Relaxed surfaces of PdMg6In3 (P4/mmm)

Miller indices refer to the conventional cell with roughly a = 4.4 Å, c = 21.1 Å. A slab's termination, or an adsorbate's site, needn't be the most stable one. Unless it was free, the lattice is the bulk crystal's, which may come from another functional.

A (102) slab (18 In, 36 Mg and 6 Pd atoms), relaxed in r2SCAN+rVV10 with the first 27 atoms held:
60
Lattice="4.4905 0 0 0 22.5256 0 0 0 28.4895" pbc="T T F"
Mg 2.245 8.786 11.587
In 0 3.848 11.888
Mg 2.245 15.736 12.16
In 2.245 21.502 12.219
Mg 0 10.818 12.47
Mg 2.245 5.892 12.777
Pd 0 17.154 12.777
Mg 0 0.965 13.083
In 2.245 12.807 13.335
Mg 2.245 18.573 13.393
In 0 7.935 13.665
Mg 2.245 2.997 13.967
Mg 0 14.841 14.219
In 0 20.578 14.265
Mg 2.245 9.923 14.529
Mg 0 4.996 14.836
Pd 2.245 16.259 14.836
Mg 2.245 0.07 15.142
In 0 11.94 15.406
Mg 0 17.678 15.452
Mg 2.245 6.996 15.705
In 0 2.058 16.006
Mg 2.245 13.946 16.278
In 2.245 19.712 16.337
Mg 0 9.028 16.588
Mg 2.245 4.101 16.895
Pd 0 15.364 16.895
In 0 15.559 7.241
Mg 2.245 17.503 8.065
Mg 0 12.608 8.348
Mg 2.245 7.742 8.74
Pd 0 18.832 8.904
In 2.245 14.504 9.088
Mg 2.245 20.365 9.24
In 0 9.722 9.534
Mg 2.245 4.796 9.876
In 0 22.321 9.999
Mg 0 16.571 10.167
Mg 2.245 11.674 10.338
Mg 0 6.784 10.717
Mg 2.245 1.76 10.846
Pd 2.245 18.066 10.759
In 0 13.741 11.28
Mg 0 19.491 11.4
Mg 0 21.669 17.164
Mg 2.245 16.83 17.491
In 2.245 11.025 17.616
In 0 6.226 17.845
Mg 2.245 1.188 18.178
Mg 0 13.06 18.366
In 0 18.766 18.352
Mg 2.245 8.214 18.615
Pd 2.245 14.594 18.783
Mg 0 3.147 19.003
Mg 2.245 20.752 19.269
Mg 2.245 5.333 19.642
Mg 0 15.912 19.619
In 0 0.14 20.067
In 2.245 17.849 20.535
Mg 0 19.813 21.195

A (105) slab (24 In, 48 Mg and 8 Pd atoms), relaxed in r2SCAN+rVV10 with the first 30 atoms held:
80
Lattice="4.4905 0 0 0 30.5101 0 0 0 26.4127" pbc="T T F"
Mg 2.245 24.948 11.642
Mg 2.245 0.713 11.829
In 2.245 28.102 11.754
Mg 2.245 3.865 11.94
Mg 2.245 6.994 12.024
Pd 2.245 22.249 12.024
Mg 2.245 10.122 12.108
Mg 2.245 13.274 12.218
In 2.245 16.395 12.294
Mg 2.245 19.549 12.406
Mg 0 23.296 13.162
In 0 26.429 13.251
Mg 0 29.57 13.349
In 0 2.18 13.424
Mg 0 5.341 13.544
Pd 0 20.596 13.544
In 0 8.502 13.664
Mg 0 11.622 13.738
In 0 14.764 13.837
Mg 0 17.897 13.926
Mg 2.245 21.643 14.682
In 2.245 24.798 14.794
Mg 2.245 27.918 14.87
Mg 2.245 0.561 14.98
Mg 2.245 3.689 15.064
Mg 2.245 6.817 15.148
Pd 2.245 18.944 15.064
Mg 2.245 9.97 15.259
In 2.245 13.09 15.334
Mg 2.245 16.244 15.446
In 0 2.764 7.327
Mg 0 5.827 7.298
In 0 8.907 7.511
Mg 0 12.01 7.504
Mg 0 18.332 7.642
In 0 21.437 7.641
In 0 15.233 7.7
Mg 0 24.596 7.868
Pd 0 27.224 7.94
Mg 2.245 28.344 8.397
In 2.245 1.044 8.567
Mg 2.245 4.164 8.816
Mg 2.245 7.279 8.855
Mg 2.245 10.398 8.956
Mg 2.245 13.544 9.002
Pd 2.245 25.619 9.043
In 2.245 19.816 9.069
Mg 2.245 16.705 9.154
Mg 2.245 22.898 9.325
In 0 29.736 9.896
Mg 0 26.572 10.302
Mg 0 2.339 10.363
In 0 5.519 10.428
Pd 0 23.865 10.5
Mg 0 8.67 10.571
In 0 11.842 10.64
Mg 0 14.983 10.744
In 0 18.131 10.789
Mg 0 21.189 10.859
Mg 0 20.017 16.237
In 0 23.089 16.409
Mg 0 26.215 16.436
Mg 0 2.053 16.597
Pd 0 17.316 16.613
In 0 29.366 16.58
In 0 5.224 16.799
Mg 0 8.368 16.766
Mg 0 14.519 16.931
In 0 11.442 17.084
Mg 2.245 18.396 17.772
In 2.245 21.526 17.919
Pd 2.245 15.695 17.98
Mg 2.245 24.564 17.951
Mg 2.245 27.752 18.024
Mg 2.245 0.406 18.095
Mg 2.245 3.571 18.164
Mg 2.245 6.752 18.245
In 2.245 9.797 18.388
Mg 2.245 13.074 18.538
Mg 0 16.37 19.154

A (112) slab (24 In, 48 Mg and 8 Pd atoms), relaxed in r2SCAN+rVV10 with the first 28 atoms held:
80
Lattice="6.3505 0 0 0 21.6119 0 0 0 26.0691" pbc="T T F"
In 0 5.877 11.068
Mg 3.175 5.923 11.082
Mg 1.588 12.675 11.497
Mg 4.763 12.675 11.497
Pd 0 18.813 11.723
Pd 3.175 18.813 11.723
Mg 1.588 3.339 11.948
Mg 4.763 3.339 11.948
In 0 10.137 12.377
Mg 3.175 10.09 12.363
In 0 0.799 12.829
In 3.175 0.769 12.82
Mg 1.588 16.868 12.786
Mg 4.763 16.868 12.786
Mg 1.588 7.54 13.24
Mg 4.763 7.54 13.24
In 0 14.311 13.661
In 3.175 14.281 13.652
Mg 1.588 19.825 13.695
Mg 4.763 19.825 13.695
In 3.175 4.944 14.103
Mg 0 4.99 14.117
Mg 1.588 11.742 14.532
Mg 4.763 11.742 14.532
Pd 0 17.88 14.758
Pd 3.175 17.88 14.758
Mg 1.588 2.406 14.984
Mg 4.763 2.406 14.984
Mg 1.597 9.326 7.256
Mg 4.753 9.326 7.256
In 0 16.126 7.581
In 3.175 16.094 7.607
Mg 1.604 21.466 7.681
Mg 4.747 21.466 7.681
Mg 0 6.788 8.035
In 3.175 6.792 8.079
Mg 1.594 13.574 8.368
Mg 4.757 13.574 8.368
Mg 1.587 4.262 8.855
Mg 4.763 4.262 8.855
Pd 0 19.805 8.898
Pd 3.175 19.778 8.894
Mg 0 11.023 9.31
In 3.175 11.079 9.263
In 0 1.734 9.633
In 3.175 1.765 9.657
Mg 1.582 17.798 9.689
Mg 4.768 17.798 9.689
Mg 1.584 8.452 10.252
Mg 4.767 8.452 10.252
In 0 15.216 10.592
In 3.175 15.245 10.606
Mg 1.591 20.812 10.738
Mg 4.759 20.812 10.738
Mg 0 9.18 15.351
In 3.175 9.201 15.366
Mg 1.583 15.883 15.727
Mg 4.767 15.883 15.727
In 0 21.438 15.883
In 3.175 21.468 15.881
Mg 1.571 6.604 16.361
Mg 4.78 6.604 16.361
In 0 13.35 16.813
In 3.175 13.366 16.838
Mg 1.593 18.884 16.804
Mg 4.758 18.884 16.804
In 0 3.963 17.098
Mg 3.175 4.076 17.212
Mg 1.592 10.865 17.596
Mg 4.758 10.865 17.596
Pd 0 16.891 17.576
Pd 3.175 16.867 17.568
Mg 1.589 1.513 18.087
Mg 4.761 1.513 18.087
In 0 8.423 18.289
Mg 3.175 8.314 18.394
Mg 1.579 15.215 18.796
Mg 4.771 15.215 18.796
In 0 20.596 18.884
In 3.175 20.58 18.9

A (103) slab (18 In, 36 Mg and 6 Pd atoms), relaxed in r2SCAN+rVV10 with the first 25 atoms held:
60
Lattice="4.4905 0 0 0 24.6623 0 0 0 26.6277" pbc="T T F"
Mg 2.245 4.345 11.086
Mg 0 21.047 11.256
In 0 9.271 11.618
Mg 2.245 1.293 11.776
Pd 2.245 13.624 11.776
In 0 17.978 11.935
Mg 0 6.202 12.297
Mg 2.245 22.903 12.466
Mg 0 14.92 12.621
Mg 2.245 11.102 12.812
In 0 3.16 12.993
Mg 2.245 19.82 13.136
In 2.245 8.018 13.481
Mg 0 0.067 13.657
Pd 0 12.398 13.657
In 2.245 16.778 13.833
Mg 2.245 4.975 14.177
In 0 21.636 14.32
Mg 2.245 13.693 14.502
Mg 0 9.876 14.693
Mg 2.245 1.893 14.848
Mg 0 18.594 15.017
In 0 6.818 15.379
Pd 2.245 11.171 15.538
Mg 2.245 23.502 15.538
Mg 0 14.723 7.326
In 0 11.673 7.735
Mg 2.245 3.76 8.106
Pd 2.245 15.971 8.298
Mg 0 8.667 8.531
Mg 2.245 0.694 8.703
Mg 0 17.401 8.852
Mg 2.245 13.469 9.066
In 0 5.619 9.224
Mg 2.245 22.267 9.396
In 2.245 10.436 9.515
Mg 0 2.504 9.919
In 2.245 19.293 9.891
Pd 0 14.856 9.979
Mg 2.245 7.427 10.343
In 0 24.074 10.456
Mg 2.245 16.181 10.848
Mg 0 12.28 10.908
In 0 15.548 15.696
Mg 0 3.821 16.019
Mg 0 12.581 16.321
Mg 2.245 20.42 16.324
Mg 2.245 8.621 16.72
In 0 0.816 16.804
Mg 2.245 17.316 16.937
In 2.245 5.596 17.264
Pd 0 10.193 17.271
Mg 0 22.238 17.459
In 2.245 14.343 17.771
Mg 2.245 2.683 17.89
In 0 19.087 18.044
Mg 2.245 11.264 18.303
Mg 2.245 24.323 18.431
Mg 0 16.094 18.794
In 0 12.972 19.374

A (105) slab (24 In, 48 Mg and 8 Pd atoms), relaxed in r2SCAN+rVV10 with the first 30 atoms held:
80
Lattice="4.4905 0 0 0 30.5101 0 0 0 26.3898" pbc="T T F"
Mg 0 23.296 11.619
In 0 26.429 11.708
Mg 0 29.57 11.806
In 0 2.18 11.881
Mg 0 5.341 12.001
Pd 0 20.596 12.001
In 0 8.502 12.12
Mg 0 11.622 12.195
In 0 14.764 12.294
Mg 0 17.897 12.383
Mg 2.245 21.643 13.139
In 2.245 24.798 13.251
Mg 2.245 27.918 13.326
Mg 2.245 0.561 13.437
Mg 2.245 3.689 13.521
Pd 2.245 18.944 13.521
Mg 2.245 6.817 13.605
Mg 2.245 9.97 13.715
In 2.245 13.09 13.791
Mg 2.245 16.244 13.903
Mg 0 19.991 14.659
In 0 23.124 14.748
Mg 0 26.266 14.847
In 0 29.386 14.921
Mg 0 2.037 15.041
Pd 0 17.292 15.041
In 0 5.198 15.161
Mg 0 8.318 15.236
In 0 11.459 15.334
Mg 0 14.592 15.423
In 2.245 1.003 7.286
Mg 2.245 4.041 7.334
Mg 2.245 7.188 7.392
Mg 2.245 10.318 7.511
Mg 2.245 13.506 7.573
Mg 2.245 16.689 7.614
In 2.245 19.747 7.614
Mg 2.245 22.887 7.846
Pd 2.245 25.49 7.864
Mg 0 26.635 8.405
In 0 29.792 8.47
Mg 0 2.397 8.813
In 0 5.533 8.777
Mg 0 8.669 8.966
In 0 11.868 8.991
Pd 0 23.936 9.025
Mg 0 15.04 9.124
In 0 18.158 9.101
Mg 0 21.226 9.303
In 2.245 28.093 9.933
Mg 2.245 0.676 10.326
Mg 2.245 24.911 10.264
Mg 2.245 3.852 10.427
Mg 2.245 6.996 10.504
Pd 2.245 22.197 10.478
Mg 2.245 10.134 10.604
Mg 2.245 13.308 10.69
In 2.245 16.447 10.769
Mg 2.245 19.526 10.848
Mg 2.245 18.37 16.215
In 2.245 21.462 16.435
Mg 2.245 24.587 16.396
Mg 2.245 0.376 16.635
Pd 2.245 15.672 16.601
Mg 2.245 27.724 16.558
Mg 2.245 3.532 16.738
Mg 2.245 6.685 16.82
Mg 2.245 12.87 16.88
In 2.245 9.757 16.987
Mg 0 16.72 17.756
Pd 0 14.001 17.94
In 0 19.878 17.902
Mg 0 22.973 17.924
In 0 26.051 17.925
In 0 1.908 18.087
Mg 0 29.248 18.088
Mg 0 5.059 18.275
In 0 8.2 18.403
Mg 0 11.394 18.531
Mg 2.245 14.661 19.136

A (104) slab (24 In, 48 Mg and 8 Pd atoms), relaxed in r2SCAN+rVV10 with the first 29 atoms held:
80
Lattice="4.4905 0 0 0 27.3748 0 0 0 27.6307" pbc="T T F"
Mg 0 9.638 11.485
In 0 6.53 11.757
Mg 0 3.375 11.989
Pd 2.245 17.062 11.989
In 0 0.22 12.221
Mg 0 24.486 12.493
Mg 2.245 14.422 12.668
In 0 21.353 12.744
In 2.245 11.275 12.907
Mg 0 18.229 13.004
Mg 2.245 8.165 13.179
Mg 2.245 5.02 13.419
Mg 2.245 1.902 13.683
Pd 0 15.589 13.683
Mg 2.245 26.158 13.947
Mg 2.245 23.013 14.188
Mg 0 12.949 14.363
In 2.245 19.903 14.459
In 0 9.825 14.622
Mg 2.245 16.756 14.698
Mg 0 6.692 14.873
In 0 3.583 15.145
Mg 0 0.428 15.378
Pd 2.245 14.116 15.378
In 0 24.648 15.61
Mg 0 21.539 15.882
Mg 2.245 11.475 16.057
In 0 18.406 16.133
In 2.245 8.328 16.296
Mg 2.245 4.411 7.357
Mg 2.245 1.324 7.467
In 2.245 25.683 7.643
In 0 15.756 7.712
Mg 0 18.949 7.661
Mg 2.245 22.491 7.851
Mg 0 12.638 8.07
In 0 9.578 8.43
Mg 0 6.358 8.557
In 0 3.034 8.785
Pd 2.245 19.989 8.776
Mg 0 27.301 9.139
Mg 2.245 17.348 9.246
In 0 24.25 9.179
In 2.245 14.269 9.321
Mg 0 21.197 9.602
Mg 2.245 11.19 9.764
Mg 2.245 8.027 9.923
Mg 2.245 4.887 10.344
Pd 0 18.508 10.336
Mg 2.245 1.717 10.57
Mg 2.245 25.904 10.799
Mg 0 15.864 10.949
In 2.245 22.848 11.053
In 0 12.807 11.228
Mg 2.245 19.69 11.37
Mg 0 15.332 16.412
Mg 2.245 5.29 16.607
Mg 2.245 2.108 16.788
Pd 0 12.701 17.057
Mg 2.245 26.343 17.06
Mg 2.245 23.197 17.279
Mg 0 10.018 17.576
Mg 2.245 20.053 17.662
In 2.245 16.947 18.02
Mg 2.245 13.823 18.12
Mg 0 3.768 18.233
In 0 6.898 18.369
In 0 0.639 18.63
Pd 2.245 11.146 18.707
Mg 0 24.85 18.753
In 0 21.672 18.999
Mg 0 18.564 19.287
Mg 2.245 8.497 19.607
In 0 15.477 19.632
In 2.245 5.269 19.736
Mg 0 12.297 19.743
Mg 2.245 2.278 19.907
Pd 0 9.679 20.006
Mg 2.245 26.487 20.17
Mg 2.245 23.334 20.318

A (111) slab (24 In, 48 Mg and 8 Pd atoms), relaxed in r2SCAN+rVV10 with the first 32 atoms held:
80
Lattice="6.3505 0 0 3.1753 20.9004 0 0 0 26.4237" pbc="T T F"
Mg 1.588 5.141 10.975
Mg 4.763 5.141 10.975
In 3.175 16.246 11.075
In 6.351 16.215 11.071
Mg 1.588 9.485 11.643
Mg 4.763 9.485 11.643
Pd 3.175 19.936 11.643
Pd 6.351 19.936 11.643
In 6.351 2.725 12.21
In 3.175 2.756 12.215
Mg 4.763 13.83 12.31
Mg 7.938 13.83 12.31
In 6.351 7.042 12.873
Mg 3.175 7.09 12.881
Mg 4.763 18.166 12.977
Mg 7.938 18.166 12.977
Mg 1.588 0.323 13.447
Mg 4.763 0.323 13.447
Mg 3.175 11.399 13.543
In 6.351 11.447 13.55
Mg 1.588 4.658 14.113
Mg 4.763 4.658 14.113
In 3.175 15.732 14.209
In 6.351 15.763 14.214
Mg 1.588 9.003 14.781
Mg 4.763 9.003 14.781
Pd 3.175 19.453 14.781
Pd 6.351 19.453 14.781
In 3.175 2.243 15.348
In 6.351 2.274 15.353
Mg 4.763 13.348 15.449
Mg 7.938 13.348 15.449
Mg 1.582 0.961 7.233
Mg 4.769 0.964 7.234
In 3.176 17.886 7.323
In 6.352 17.907 7.333
Mg 3.175 12.8 7.665
In 6.35 12.798 7.689
Mg 1.589 5.557 7.864
Mg 4.766 5.558 7.865
Mg 1.603 10.213 8.49
Mg 4.744 10.211 8.492
Mg 4.768 15.369 8.514
Mg 7.934 15.368 8.514
Pd 3.174 20.322 8.638
Pd 6.352 20.343 8.649
In 3.177 3.149 8.892
In 6.351 3.18 8.918
In 3.178 7.608 9.535
Mg 6.35 7.63 9.631
Mg 4.765 18.574 9.914
Mg 7.936 18.574 9.916
Mg 1.586 0.822 10.346
Mg 4.765 0.823 10.347
Mg 6.348 11.931 10.528
In 3.175 11.921 10.569
In 3.175 6.567 15.855
Mg 6.353 6.557 15.895
Mg 4.765 17.667 16.078
Mg 7.936 17.665 16.077
Mg 4.76 20.815 16.51
Mg 7.94 20.815 16.508
Mg 6.351 10.858 16.793
In 3.173 10.88 16.889
In 3.173 15.339 17.532
In 6.35 15.309 17.506
Pd 3.173 19.046 17.775
Pd 6.351 19.067 17.786
Mg 1.582 3.12 17.91
Mg 4.767 3.12 17.909
Mg 1.607 8.277 17.932
Mg 4.748 8.275 17.934
Mg 4.762 12.931 18.559
Mg 7.935 12.931 18.559
In 6.351 5.691 18.734
Mg 3.175 5.689 18.759
In 3.175 0.602 19.101
In 6.35 0.581 19.091
Mg 4.768 17.528 19.19
Mg 7.932 17.524 19.189
